Relaxed structures from a DFT study of these cases:
- a layer of atomic O on the Si-terminated C54-TiSi2(111) surface; axes a < b < c, 10.3 O atoms/nm²
- subsurface interstitial O under the Si-terminated C54-TiSi2(111) surface; axes a < b < c
- inward diffusion of O at the Si-terminated C54-TiSi2(111) surface; axes a < b < c
- outward diffusion of O at the Si-terminated C54-TiSi2(111) surface; axes a < b < c
- the transition state for diffusion of O into the Si-terminated C54-TiSi2(111) surface; axes a < b < c

They can include metastable forms, forms that only their symmetry keeps from distorting, and reference structures, such as a clean host or a free molecule. Many lattices were held, and may come from another functional. Learned potentials proposed many of the starting structures, and made any amorphous part.

A slab (7 O, 36 Si and 18 Ti atoms), relaxed in rev-vdW-DF2 with the first 15 atoms held:
61
Lattice="7.6399 0 0 -3.5942 8.9087 0 0 0 24.4" pbc="T T F"
Si 1.923 2.756 5.5
Si -1.822 5.725 5.5
Si 2.073 8.695 5.5
Si 4.988 2.775 6.434
Si 1.243 5.744 6.434
Si -2.502 8.714 6.434
Ti 3.425 0.784 6.756
Ti -0.319 3.754 6.756
Ti 3.576 6.724 6.756
Ti 6.49 0.804 7.689
Ti 2.746 3.773 7.689
Ti -0.999 6.743 7.689
Si 1.183 1.783 8.011
Si 5.079 4.752 8.011
Si 1.334 7.722 8.011
Si 4.253 1.817 8.932
Si 0.514 4.797 8.927
Si 4.408 7.767 8.93
Si -1.112 2.854 9.21
Si 2.793 5.831 9.207
Si -0.957 8.798 9.219
Si 1.938 2.856 10.147
Si -1.804 5.832 10.145
Si 2.093 8.804 10.165
Ti 0.38 0.852 10.523
Ti 4.271 3.823 10.503
Ti 0.541 6.811 10.508
Ti 3.441 0.91 11.433
Ti -0.302 3.866 11.398
Ti 3.6 6.854 11.403
Si 2.042 4.843 11.718
Si 5.787 1.852 11.763
Si -1.692 7.802 11.762
Si 1.202 1.912 12.649
Si 5.093 4.883 12.645
Si 1.369 7.831 12.706
Si -0.263 5.914 12.91
Si 3.501 2.944 12.99
Si 3.667 8.859 13.044
Si -1.081 2.993 13.835
Si 2.683 0.026 13.909
Si 2.833 5.926 13.85
Ti 1.226 3.952 14.201
Ti -2.432 6.888 14.21
Ti 5.053 1.01 14.331
Ti 0.544 6.851 15.119
Ti 0.486 1.13 15.22
Ti 4.26 4.016 15.188
Si -1.013 4.92 15.382
O 1.72 2.638 15.652
Si 3.065 1.626 15.751
Si 3.153 7.363 15.804
O 1.893 8.436 15.78
Si 6.028 2.279 16.323
O -2.927 7.945 16.257
Si 2.182 5.313 16.393
Si -1.204 7.932 16.616
O 6.039 3.916 16.704
O 3.372 4.323 16.918
O 2.641 0.63 17.043
O -0.379 1.466 16.958

A slab (7 O, 36 Si and 18 Ti atoms), relaxed in rev-vdW-DF2 with the first 15 atoms held:
61
Lattice="7.6399 0 0 -3.5942 8.9087 0 0 0 24.4" pbc="T T F"
Si 1.923 2.756 5.5
Si -1.822 5.725 5.5
Si 2.073 8.695 5.5
Si 4.988 2.775 6.434
Si 1.243 5.744 6.434
Si -2.502 8.714 6.434
Ti 3.425 0.784 6.756
Ti -0.319 3.754 6.756
Ti 3.576 6.724 6.756
Ti 6.49 0.804 7.689
Ti 2.746 3.773 7.689
Ti -0.999 6.743 7.689
Si 1.183 1.783 8.011
Si 5.079 4.752 8.011
Si 1.334 7.722 8.011
Si 4.258 1.824 8.927
Si 0.513 4.79 8.927
Si 4.409 7.761 8.93
Si -1.104 2.86 9.207
Si 2.789 5.829 9.209
Si -0.952 8.8 9.203
Si 1.944 2.863 10.15
Si -1.799 5.826 10.149
Si 2.094 8.797 10.154
Ti 0.386 0.86 10.509
Ti 4.28 3.831 10.51
Ti 0.538 6.793 10.509
Ti 3.441 0.902 11.407
Ti -0.299 3.873 11.409
Ti 3.59 6.835 11.419
Si 5.777 1.865 11.734
Si 2.04 4.824 11.75
Si -1.709 7.791 11.725
Si 1.218 1.918 12.662
Si 5.102 4.885 12.674
Si 1.352 7.849 12.674
Si 3.514 2.942 12.992
Si -0.241 5.913 12.988
Si 3.662 8.89 12.967
Si -1.079 2.941 13.843
Si -0.915 8.894 13.82
Si 2.835 5.927 13.865
Ti 4.994 0.939 14.24
Ti 1.249 3.926 14.233
Ti -2.497 6.919 14.225
Ti 0.304 1.123 15.217
Ti 4.259 4.06 15.229
Si -1.005 4.896 15.329
Ti 0.404 7.038 15.258
Si 2.758 1.898 15.364
Si 2.9 7.863 15.394
O -3.141 7.886 16.201
Si -1.542 8.482 16.226
O 4.3 1.759 16.292
Si 5.891 2.443 16.279
O 0.566 4.831 16.28
Si 2.219 5.221 16.302
O 2.13 6.87 16.602
O -0.456 1.762 16.965
O 3.464 4.529 17.033
O -0.37 7.693 16.986

A slab (7 O, 36 Si and 18 Ti atoms), relaxed in rev-vdW-DF2 with the first 15 atoms held:
61
Lattice="7.6399 0 0 -3.5942 8.9087 0 0 0 24.4" pbc="T T F"
Si 1.923 2.756 5.5
Si -1.822 5.725 5.5
Si 2.073 8.695 5.5
Si 4.988 2.775 6.434
Si 1.243 5.744 6.434
Si -2.502 8.714 6.434
Ti 3.425 0.784 6.756
Ti -0.319 3.754 6.756
Ti 3.576 6.724 6.756
Ti 6.49 0.804 7.689
Ti 2.746 3.773 7.689
Ti -0.999 6.743 7.689
Si 1.183 1.783 8.011
Si 5.079 4.752 8.011
Si 1.334 7.722 8.011
Si 4.259 1.826 8.927
Si 0.516 4.795 8.927
Si 4.408 7.759 8.929
Si -1.105 2.862 9.2
Si 2.791 5.835 9.206
Si -0.958 8.804 9.21
Si 1.939 2.865 10.145
Si -1.8 5.829 10.152
Si 2.096 8.798 10.153
Ti 0.39 0.856 10.502
Ti 4.275 3.835 10.504
Ti 0.535 6.801 10.505
Ti 3.45 0.89 11.434
Ti -0.307 3.875 11.397
Ti 3.59 6.844 11.422
Si 5.784 1.867 11.713
Si 2.038 4.82 11.738
Si -1.713 7.798 11.749
Si 1.2 1.932 12.636
Si 5.106 4.884 12.669
Si 1.373 7.829 12.68
Si 7.272 0.003 13.009
Si 3.513 2.947 12.985
Si -0.243 5.894 12.991
Si -1.088 2.984 13.821
Si -0.898 8.846 13.843
Si 2.807 5.919 13.856
Ti 5.01 0.982 14.168
Ti 1.255 3.901 14.229
Ti -2.497 6.899 14.232
Ti 4.263 4.04 15.188
Ti 0.523 7.025 15.229
Ti 0.364 1.369 15.264
Si 2.953 7.922 15.326
Si -1.029 4.873 15.392
O 1.963 2.544 15.666
Si 3.201 1.442 16.012
O 0.55 4.822 16.198
Si 2.175 5.473 16.295
O 4.478 7.723 16.295
Si -1.554 8.282 16.319
Si 5.59 2.338 16.497
O -0.553 1.829 16.902
O 3.421 4.654 16.899
O -0.356 7.401 16.971
O 4.246 1.711 17.334

A slab (7 O, 36 Si and 18 Ti atoms), relaxed in rev-vdW-DF2 with the first 15 atoms held:
61
Lattice="7.6399 0 0 -3.5942 8.9087 0 0 0 24.4" pbc="T T F"
Si 1.923 2.756 5.5
Si -1.822 5.725 5.5
Si 2.073 8.695 5.5
Si 4.988 2.775 6.434
Si 1.243 5.744 6.434
Si -2.502 8.714 6.434
Ti 3.425 0.784 6.756
Ti -0.319 3.754 6.756
Ti 3.576 6.724 6.756
Ti 6.49 0.804 7.689
Ti 2.746 3.773 7.689
Ti -0.999 6.743 7.689
Si 1.183 1.783 8.011
Si 5.079 4.752 8.011
Si 1.334 7.722 8.011
Si 4.252 1.818 8.933
Si 0.513 4.797 8.934
Si 4.407 7.766 8.928
Si -1.112 2.858 9.21
Si 2.791 5.83 9.214
Si -0.958 8.795 9.221
Si 1.939 2.86 10.145
Si -1.806 5.839 10.146
Si 2.091 8.804 10.15
Ti 0.377 0.852 10.509
Ti 4.273 3.824 10.509
Ti 0.538 6.809 10.516
Ti 3.451 0.91 11.422
Ti -0.302 3.88 11.4
Ti 3.601 6.848 11.417
Si 5.798 1.854 11.739
Si 2.047 4.838 11.751
Si -1.688 7.801 11.764
Si 1.208 1.895 12.641
Si 5.071 4.907 12.663
Si 1.384 7.826 12.705
Si -0.265 5.935 12.932
Si 3.498 2.942 12.995
Si 3.649 8.867 13.001
Si -1.089 3.012 13.808
Si 2.675 0.049 13.873
Si 2.794 5.914 13.891
Ti 1.227 3.899 14.192
Ti 5.046 0.998 14.299
Ti -2.456 6.919 14.272
Ti 0.517 1.013 15.135
Ti 0.602 6.935 15.14
Ti 4.271 4.053 15.194
Si -0.951 4.914 15.421
Si 3.017 1.677 15.734
O 1.617 2.635 15.705
O 1.758 8.506 15.824
O -3.006 8.011 16.106
Si 6.089 2.252 16.217
Si 2.312 5.622 16.34
Si -1.302 7.917 16.701
O -1.398 3.816 16.76
O 3.447 4.582 16.869
O 2.622 0.638 17.002
O 7.028 1.128 17.035
Si 2.97 8.248 17.014

A slab (7 O, 36 Si and 18 Ti atoms), relaxed in rev-vdW-DF2 with the first 15 atoms held:
61
Lattice="7.6399 0 0 -3.5942 8.9087 0 0 0 24.4" pbc="T T F"
Si 1.923 2.756 5.5
Si -1.822 5.725 5.5
Si 2.073 8.695 5.5
Si 4.988 2.775 6.434
Si 1.243 5.744 6.434
Si -2.502 8.714 6.434
Ti 3.425 0.784 6.756
Ti -0.319 3.754 6.756
Ti 3.576 6.724 6.756
Ti 6.49 0.804 7.689
Ti 2.746 3.773 7.689
Ti -0.999 6.743 7.689
Si 1.183 1.783 8.011
Si 5.079 4.752 8.011
Si 1.334 7.722 8.011
Si 4.259 1.818 8.93
Si 0.514 4.796 8.924
Si 4.408 7.764 8.929
Si -1.109 2.86 9.205
Si 2.79 5.836 9.202
Si -0.958 8.802 9.215
Si 1.937 2.857 10.146
Si -1.805 5.832 10.148
Si 2.098 8.798 10.16
Ti 0.39 0.853 10.514
Ti 4.271 3.83 10.491
Ti 0.531 6.808 10.496
Ti 3.448 0.884 11.445
Ti -0.302 3.862 11.406
Ti 3.583 6.853 11.417
Si 5.785 1.86 11.731
Si 2.034 4.828 11.703
Si -1.709 7.801 11.764
Si 5.108 4.886 12.622
Si 1.216 1.925 12.656
Si 1.371 7.824 12.692
Si -0.25 5.918 12.922
Si 3.544 2.948 12.951
Si 7.259 0.001 13.052
Si -1.056 2.939 13.841
Si 2.792 5.895 13.837
Si -0.907 8.862 13.901
Ti 5.02 0.988 14.207
Ti 1.246 3.923 14.213
Ti -2.506 6.847 14.193
Ti 4.136 4.055 15.199
Ti 0.482 6.867 15.178
Ti 0.615 1.382 15.338
Si 2.903 7.89 15.321
Si -1.033 4.847 15.351
O 2.135 2.698 15.635
Si 3.322 1.485 16.092
O 4.454 7.589 16.18
Si 2.062 5.569 16.374
Si 5.743 2.208 16.504
Si -1.515 7.782 16.519
O 5.861 3.903 16.61
O 2.081 0.544 16.798
O -0.453 1.597 16.931
O 3.414 4.857 16.861
O 4.352 1.846 17.385

A slab (7 O, 36 Si and 18 Ti atoms), relaxed in rev-vdW-DF2 with the first 15 atoms held:
61
Lattice="7.6399 0 0 -3.5942 8.9087 0 0 0 24.4" pbc="T T F"
Si 1.923 2.756 5.5
Si -1.822 5.725 5.5
Si 2.073 8.695 5.5
Si 4.988 2.775 6.434
Si 1.243 5.744 6.434
Si -2.502 8.714 6.434
Ti 3.425 0.784 6.756
Ti -0.319 3.754 6.756
Ti 3.576 6.724 6.756
Ti 6.49 0.804 7.689
Ti 2.746 3.773 7.689
Ti -0.999 6.743 7.689
Si 1.183 1.783 8.011
Si 5.079 4.752 8.011
Si 1.334 7.722 8.011
Si 4.261 1.825 8.932
Si 0.515 4.791 8.927
Si 4.411 7.763 8.934
Si -1.103 2.862 9.202
Si 2.79 5.83 9.201
Si -0.956 8.806 9.211
Si -1.806 5.835 10.15
Si 2.098 8.796 10.144
Si 1.942 2.858 10.156
Ti 0.391 0.863 10.52
Ti 4.274 3.835 10.509
Ti 0.533 6.806 10.493
Ti 3.444 0.893 11.435
Ti -0.299 3.858 11.41
Ti 3.586 6.834 11.41
Si 5.778 1.858 11.709
Si 2.03 4.826 11.72
Si -1.704 7.804 11.756
Si 5.129 4.893 12.639
Si 1.239 1.912 12.717
Si 1.357 7.841 12.671
Si -0.24 5.931 12.906
Si 3.556 2.963 12.96
Si 3.643 8.874 12.959
Si -1.015 2.878 13.802
Si 2.644 0.032 13.904
Si 2.795 5.892 13.859
Ti 4.993 0.979 14.197
Ti -2.524 6.908 14.172
Ti 1.247 3.927 14.264
Ti 0.42 6.86 15.177
Ti 0.326 0.995 15.297
Ti 4.016 4.109 15.339
Si -1.067 4.853 15.262
Si 2.743 7.902 15.285
O 2.339 2.97 15.71
Si 3.261 1.564 16.049
O 4.397 7.801 16.084
Si 5.743 2.208 16.451
O 5.785 3.934 16.513
Si 1.982 5.689 16.517
Si -1.536 7.863 16.51
O 2.009 0.646 16.733
O -0.423 1.735 16.938
O 3.426 5.115 16.93
O 4.345 1.86 17.327

A slab (7 O, 36 Si and 18 Ti atoms), relaxed in rev-vdW-DF2 with the first 15 atoms held:
61
Lattice="7.6399 0 0 -3.5942 8.9087 0 0 0 24.4" pbc="T T F"
Si 1.923 2.756 5.5
Si -1.822 5.725 5.5
Si 2.073 8.695 5.5
Si 4.988 2.775 6.434
Si 1.243 5.744 6.434
Si -2.502 8.714 6.434
Ti 3.425 0.784 6.756
Ti -0.319 3.754 6.756
Ti 3.576 6.724 6.756
Ti 6.49 0.804 7.689
Ti 2.746 3.773 7.689
Ti -0.999 6.743 7.689
Si 1.183 1.783 8.011
Si 5.079 4.752 8.011
Si 1.334 7.722 8.011
Si 4.266 1.819 8.936
Si 0.517 4.793 8.926
Si 4.403 7.772 8.93
Si -1.104 2.862 9.217
Si 2.789 5.83 9.196
Si -0.962 8.801 9.21
Si 1.943 2.848 10.146
Si -1.801 5.825 10.147
Si 2.1 8.809 10.141
Ti 0.394 0.862 10.531
Ti 4.272 3.838 10.497
Ti 0.529 6.801 10.487
Ti 3.453 0.883 11.421
Ti -0.298 3.878 11.431
Ti 3.584 6.851 11.4
Si 5.809 1.859 11.75
Si 2.039 4.817 11.691
Si -1.705 7.8 11.732
Si 1.234 1.917 12.71
Si 5.122 4.875 12.675
Si 1.4 7.829 12.659
Si 3.535 2.921 12.937
Si -0.244 5.932 12.94
Si 3.68 8.884 13.022
Si 2.84 5.931 13.721
Si -0.858 8.883 13.794
Si -1.012 2.943 13.862
Ti 5.058 0.989 14.198
Ti 1.308 3.956 14.325
Ti -2.443 6.906 14.366
Ti 4.24 3.999 15.064
Ti 0.563 6.925 15.095
Si 2.787 8.079 15.311
Ti 0.715 1.306 15.504
Si -1.023 4.901 15.455
O 2.222 2.598 15.726
O -3.269 8.142 16
Si 3.425 1.372 16.141
Si 2.587 5.683 16.072
O -1.162 6.63 16.186
Si 5.786 2.214 16.511
O 5.779 3.943 16.634
O 2.257 0.372 16.837
O -0.368 1.753 17.011
O 4.422 1.84 17.427
Si -2.047 7.783 17.378

A slab (7 O, 36 Si and 18 Ti atoms), relaxed in rev-vdW-DF2 with the first 15 atoms held:
61
Lattice="7.6399 0 0 -3.5942 8.9087 0 0 0 24.4" pbc="T T F"
Si 1.923 2.756 5.5
Si -1.822 5.725 5.5
Si 2.073 8.695 5.5
Si 4.988 2.775 6.434
Si 1.243 5.744 6.434
Si -2.502 8.714 6.434
Ti 3.425 0.784 6.756
Ti -0.319 3.754 6.756
Ti 3.576 6.724 6.756
Ti 6.49 0.804 7.689
Ti 2.746 3.773 7.689
Ti -0.999 6.743 7.689
Si 1.183 1.783 8.011
Si 5.079 4.752 8.011
Si 1.334 7.722 8.011
Si 4.264 1.814 8.926
Si 0.515 4.801 8.932
Si 4.409 7.772 8.927
Si -1.108 2.861 9.207
Si 2.791 5.842 9.203
Si -0.956 8.798 9.21
Si 1.945 2.843 10.139
Si -1.809 5.838 10.142
Si 2.105 8.796 10.155
Ti 0.395 0.854 10.522
Ti 4.275 3.83 10.478
Ti 0.523 6.816 10.514
Ti 3.449 0.87 11.425
Ti -0.297 3.86 11.41
Ti 3.584 6.862 11.433
Si 5.786 1.848 11.728
Si 2.033 4.82 11.664
Si -1.712 7.798 11.794
Si 5.114 4.873 12.634
Si 1.214 1.922 12.682
Si 1.396 7.848 12.692
Si 3.527 2.914 12.888
Si -0.236 5.947 12.927
Si 3.687 8.904 13.099
Si 2.82 5.882 13.742
Si -1.067 2.951 13.816
Si -0.907 8.85 13.946
Ti 5.022 0.973 14.233
Ti 1.253 3.952 14.229
Ti -2.513 6.839 14.231
Ti 4.177 3.948 15.04
Ti 0.613 1.472 15.342
Si -1.068 4.845 15.32
Ti 0.521 6.836 15.304
Si 2.945 7.949 15.418
O 2.234 2.77 15.65
Si 3.338 1.519 16.128
Si 2.533 5.549 16.097
O 4.416 7.594 16.404
Si -1.596 7.948 16.375
Si 5.716 2.239 16.531
O 5.723 3.951 16.574
O 2.06 0.632 16.838
O -0.435 1.745 16.939
O -0.328 7.199 17.043
O 4.345 1.876 17.438

A slab (7 O, 36 Si and 18 Ti atoms), relaxed in rev-vdW-DF2 with the first 15 atoms held:
61
Lattice="7.6399 0 0 -3.5942 8.9087 0 0 0 24.4" pbc="T T F"
Si 1.923 2.756 5.5
Si -1.822 5.725 5.5
Si 2.073 8.695 5.5
Si 4.988 2.775 6.434
Si 1.243 5.744 6.434
Si -2.502 8.714 6.434
Ti 3.425 0.784 6.756
Ti -0.319 3.754 6.756
Ti 3.576 6.724 6.756
Ti 6.49 0.804 7.689
Ti 2.746 3.773 7.689
Ti -0.999 6.743 7.689
Si 1.183 1.783 8.011
Si 5.079 4.752 8.011
Si 1.334 7.722 8.011
Si 4.263 1.827 8.936
Si 0.517 4.795 8.929
Si 4.407 7.766 8.928
Si -1.105 2.857 9.216
Si 2.796 5.826 9.203
Si -0.955 8.801 9.216
Si 1.953 2.859 10.136
Si -1.79 5.81 10.138
Si 2.097 8.809 10.147
Ti 0.392 0.868 10.51
Ti 4.285 3.833 10.525
Ti 0.545 6.798 10.522
Ti 3.453 0.903 11.435
Ti -0.3 3.874 11.416
Ti 3.571 6.843 11.399
Si 2.039 4.8 11.717
Si -1.71 7.764 11.674
Si 5.801 1.877 11.75
Si 1.243 1.97 12.671
Si 5.151 4.893 12.69
Si 1.378 7.848 12.716
Si 3.559 2.931 13.036
Si -0.211 5.91 12.989
Si 3.673 8.889 12.965
Si 2.875 5.894 13.725
Si -1.032 8.861 13.684
Si -1.009 3.008 13.873
Ti 5.082 0.951 14.315
Ti 1.366 3.912 14.36
Ti -2.465 6.893 14.366
Ti 0.525 1.179 15.109
Ti 4.357 4.047 15.146
Ti 0.526 7.106 15.186
Si 2.967 7.954 15.296
Si -0.926 4.961 15.496
O 2.102 2.276 15.811
O 3.743 0.096 15.863
Si 2.579 5.669 16.092
O -3.188 8.264 16.18
Si 5.772 2.182 16.572
O 5.885 3.896 16.663
Si 3.042 1.289 16.795
O -0.412 1.607 17.167
O 4.357 2.007 17.503
O 1.996 0.66 17.872
Si 0.372 0.163 17.974

A slab (7 O, 36 Si and 18 Ti atoms), relaxed in rev-vdW-DF2 with the first 15 atoms held:
61
Lattice="7.6399 0 0 -3.5942 8.9087 0 0 0 24.4" pbc="T T F"
Si 1.923 2.756 5.5
Si -1.822 5.725 5.5
Si 2.073 8.695 5.5
Si 4.988 2.775 6.434
Si 1.243 5.744 6.434
Si -2.502 8.714 6.434
Ti 3.425 0.784 6.756
Ti -0.319 3.754 6.756
Ti 3.576 6.724 6.756
Ti 6.49 0.804 7.689
Ti 2.746 3.773 7.689
Ti -0.999 6.743 7.689
Si 1.183 1.783 8.011
Si 5.079 4.752 8.011
Si 1.334 7.722 8.011
Si 4.263 1.822 8.931
Si 0.517 4.788 8.929
Si 4.405 7.785 8.932
Si -1.101 2.849 9.216
Si 2.794 5.839 9.204
Si -0.954 8.799 9.217
Si 1.944 2.838 10.149
Si -1.798 5.819 10.136
Si 2.102 8.822 10.145
Ti 4.28 3.832 10.5
Ti 0.534 6.803 10.485
Ti 0.405 0.862 10.568
Ti 3.445 0.898 11.428
Ti -0.305 3.858 11.411
Ti 3.586 6.866 11.412
Si 2.039 4.81 11.663
Si -1.705 7.79 11.727
Si 5.797 1.859 11.76
Si 5.155 4.893 12.652
Si 1.394 7.845 12.688
Si 1.246 1.912 12.794
Si -0.221 5.894 12.913
Si 3.496 2.957 12.967
Si 3.682 8.906 13.066
Si 2.817 5.885 13.676
Si -0.819 8.776 13.787
Si -0.983 3.016 13.87
Ti 4.971 1.064 14.204
Ti -2.543 6.93 14.406
Ti 1.397 3.882 14.504
Ti 4.405 4.077 15.026
Ti 0.615 6.819 15.047
Si 2.684 8.104 15.35
Ti 0.283 1.075 15.546
Si -0.931 4.994 15.46
O 4.459 2.104 15.96
Si 2.825 5.8 16.032
O -2.381 8.273 16.137
O 1.855 2.52 16.283
Si -0.774 8.119 16.538
O 5.824 4.208 16.768
O 6.884 1.74 17.145
Si 3.153 1.997 17.109
Si 5.58 2.647 17.207
O 3.001 0.465 17.623
O 4.235 2.676 18.216

A slab (7 O, 36 Si and 18 Ti atoms), relaxed in rev-vdW-DF2 with the first 15 atoms held:
61
Lattice="7.6399 0 0 -3.5942 8.9087 0 0 0 24.4" pbc="T T F"
Si 1.923 2.756 5.5
Si -1.822 5.725 5.5
Si 2.073 8.695 5.5
Si 4.988 2.775 6.434
Si 1.243 5.744 6.434
Si -2.502 8.714 6.434
Ti 3.425 0.784 6.756
Ti -0.319 3.754 6.756
Ti 3.576 6.724 6.756
Ti 6.49 0.804 7.689
Ti 2.746 3.773 7.689
Ti -0.999 6.743 7.689
Si 1.183 1.783 8.011
Si 5.079 4.752 8.011
Si 1.334 7.722 8.011
Si 4.265 1.817 8.939
Si 0.514 4.789 8.917
Si 4.399 7.782 8.93
Si -1.097 2.854 9.213
Si 2.788 5.832 9.196
Si -0.958 8.801 9.227
Si -1.81 5.839 10.141
Si 2.098 8.82 10.14
Si 1.949 2.849 10.154
Ti 0.407 0.866 10.55
Ti 4.281 3.836 10.497
Ti 0.525 6.792 10.489
Ti -0.304 3.87 11.407
Ti 3.583 6.865 11.39
Ti 3.444 0.885 11.456
Si 2.025 4.83 11.689
Si 5.831 1.848 11.784
Si -1.701 7.789 11.778
Si 5.061 4.951 12.636
Si 1.366 7.839 12.659
Si 1.204 1.913 12.795
Si 3.536 2.966 12.913
Si -0.25 5.907 12.93
Si 3.707 8.858 13.035
Si 2.831 5.958 13.718
Si -1.141 3.267 13.876
Si -0.928 8.848 13.914
Ti 4.983 0.998 14.099
Ti 1.372 3.997 14.315
Ti -2.492 6.858 14.486
Ti 4.199 4.077 15.055
Ti 0.572 6.84 15.055
O 6.522 2.011 15.22
Si 2.659 8.033 15.312
Si -0.933 4.967 15.639
Ti 0.46 0.67 15.662
O 2.408 3.105 15.78
Si 3.396 1.752 15.977
Si 2.706 5.808 16.12
O -2.611 7.71 16.424
Si -0.971 7.957 16.608
O 2.388 0.742 16.867
Si 6.257 2.42 16.897
O 4.613 2.347 17.046
O -0.989 3.997 17.06
O -0.325 1.328 17.402

A slab (7 O, 36 Si and 18 Ti atoms), relaxed in rev-vdW-DF2 with the first 15 atoms held:
61
Lattice="7.6399 0 0 -3.5942 8.9087 0 0 0 24.4" pbc="T T F"
Si 1.923 2.756 5.5
Si -1.822 5.725 5.5
Si 2.073 8.695 5.5
Si 4.988 2.775 6.434
Si 1.243 5.744 6.434
Si -2.502 8.714 6.434
Ti 3.425 0.784 6.756
Ti -0.319 3.754 6.756
Ti 3.576 6.724 6.756
Ti 6.49 0.804 7.689
Ti 2.746 3.773 7.689
Ti -0.999 6.743 7.689
Si 1.183 1.783 8.011
Si 5.079 4.752 8.011
Si 1.334 7.722 8.011
Si 4.267 1.814 8.937
Si 0.518 4.805 8.916
Si 4.413 7.793 8.943
Si -1.099 2.858 9.211
Si 2.82 5.861 9.164
Si -0.944 8.788 9.238
Si 1.984 2.81 10.073
Si -1.823 5.858 10.142
Si 2.087 8.805 10.158
Ti 4.29 3.822 10.519
Ti 0.405 0.863 10.565
Ti 0.535 6.774 10.557
Ti -0.345 3.893 11.412
Ti 3.563 6.829 11.448
Ti 3.429 0.924 11.454
Si 2.082 4.809 11.483
Si 5.839 1.827 11.783
Si -1.712 7.812 11.817
O 1.298 3.748 12.689
Si 5.117 4.901 12.691
Si 1.37 7.839 12.749
Si 1.359 1.857 12.859
Si 3.773 2.843 13.018
Si -0.328 6.037 12.98
Si 3.634 8.886 12.997
Si 2.837 5.913 13.836
Si -1.113 2.998 13.933
Si 2.754 0.026 14.003
Ti 5.087 0.953 14.324
Ti -2.472 6.923 14.275
Ti 1.356 3.967 14.702
Ti 4.218 4.069 15.115
Ti 0.526 6.866 15.215
Ti 0.394 1.056 15.326
Si 2.82 7.978 15.42
Si -1.056 4.949 15.473
O 2.582 3.069 16.008
O -3.104 7.926 16.14
Si 3.419 1.617 16.233
Si 2.598 5.745 16.267
Si 5.837 2.29 16.593
Si -1.386 7.939 16.555
O 5.733 3.991 16.695
O 2.136 0.703 16.834
O -0.267 1.89 16.945
O 4.539 1.755 17.506

A slab (7 O, 36 Si and 18 Ti atoms), relaxed in rev-vdW-DF2 with the first 15 atoms held:
61
Lattice="7.6399 0 0 -3.5942 8.9087 0 0 0 24.4" pbc="T T F"
Si 1.923 2.756 5.5
Si -1.822 5.725 5.5
Si 2.073 8.695 5.5
Si 4.988 2.775 6.434
Si 1.243 5.744 6.434
Si -2.502 8.714 6.434
Ti 3.425 0.784 6.756
Ti -0.319 3.754 6.756
Ti 3.576 6.724 6.756
Ti 6.49 0.804 7.689
Ti 2.746 3.773 7.689
Ti -0.999 6.743 7.689
Si 1.183 1.783 8.011
Si 5.079 4.752 8.011
Si 1.334 7.722 8.011
Si 4.268 1.831 8.926
Si 0.521 4.797 8.919
Si 4.414 7.772 8.925
Si -1.099 2.872 9.199
Si 2.805 5.833 9.191
Si -0.951 8.805 9.204
Si 1.947 2.835 10.136
Si 2.094 8.816 10.134
Si -1.812 5.822 10.181
Ti 0.384 0.86 10.521
Ti 4.284 3.797 10.524
Ti 0.546 6.811 10.481
Ti 3.457 0.903 11.425
Ti -0.331 3.876 11.427
Ti 3.588 6.885 11.386
Si 5.792 1.832 11.726
Si 2.004 4.791 11.658
Si -1.652 7.85 11.739
Si 1.265 1.918 12.666
Si 1.424 7.845 12.685
Si 5.312 4.508 12.923
Si -0.234 5.998 12.887
Si 3.511 2.906 12.991
Si 7.288 0.03 13.058
O 4.264 5.897 13.082
Si 2.752 0.047 13.849
Si 2.624 5.931 13.769
Si -0.847 2.76 13.871
Ti 5.087 0.975 14.227
Ti 1.307 3.935 14.308
Ti -2.406 7.073 14.374
Ti 0.452 6.934 15.149
Si -1.063 4.885 15.237
Ti 3.997 3.786 15.338
Si 2.848 7.963 15.264
Ti 0.73 1.274 15.482
O 2.232 2.624 15.689
Si 3.449 1.323 16.116
Si 2.487 5.646 16.146
O -3.182 8.069 16.06
Si 5.849 2.175 16.464
O 5.789 3.927 16.453
O 2.26 0.468 16.928
O -0.342 1.736 17.048
Si -1.723 7.7 17.075
O 4.396 2.019 17.348

A slab (7 O, 36 Si and 18 Ti atoms), relaxed in rev-vdW-DF2 with the first 15 atoms held:
61
Lattice="7.6399 0 0 -3.5942 8.9087 0 0 0 24.4" pbc="T T F"
Si 1.923 2.756 5.5
Si -1.822 5.725 5.5
Si 2.073 8.695 5.5
Si 4.988 2.775 6.434
Si 1.243 5.744 6.434
Si -2.502 8.714 6.434
Ti 3.425 0.784 6.756
Ti -0.319 3.754 6.756
Ti 3.576 6.724 6.756
Ti 6.49 0.804 7.689
Ti 2.746 3.773 7.689
Ti -0.999 6.743 7.689
Si 1.183 1.783 8.011
Si 5.079 4.752 8.011
Si 1.334 7.722 8.011
Si 4.268 1.803 8.92
Si 0.521 4.806 8.918
Si 4.404 7.777 8.936
Si -1.106 2.868 9.201
Si 2.795 5.852 9.2
Si -0.962 8.799 9.211
Si 1.931 2.828 10.134
Si 2.101 8.812 10.148
Si -1.808 5.839 10.176
Ti 4.244 3.812 10.434
Ti 0.384 0.867 10.547
Ti 0.538 6.818 10.485
Ti 3.445 0.898 11.417
Ti -0.277 3.875 11.41
Ti 3.597 6.844 11.46
Si 2.024 4.814 11.645
Si 5.805 1.859 11.751
Si -1.668 7.833 11.786
Si 5.247 4.56 12.536
Si 1.223 1.931 12.716
Si 1.378 7.92 12.674
Si 3.493 2.886 12.94
Si -0.239 5.981 12.92
Si 7.258 0.027 13.067
O 4.28 5.741 13.399
Si 2.494 6.007 13.707
Si 2.782 0.094 13.884
Si -1.001 3.037 13.893
Ti 5.09 1.072 14.238
Ti 1.314 3.962 14.318
Ti -2.371 7.1 14.456
Ti 4.256 4.178 14.975
Ti 0.494 6.997 15.163
Si 2.854 8.102 15.301
Si -1.01 4.999 15.423
Ti 0.724 1.433 15.584
O 2.234 2.757 15.74
Si 2.548 5.773 16.099
O -3.182 8.216 16.071
Si 3.447 1.544 16.154
Si 5.778 2.309 16.531
O 5.729 4.021 16.577
O 2.244 0.61 16.887
O -0.373 1.877 17.059
Si -1.757 7.862 17.156
O 4.424 1.962 17.466
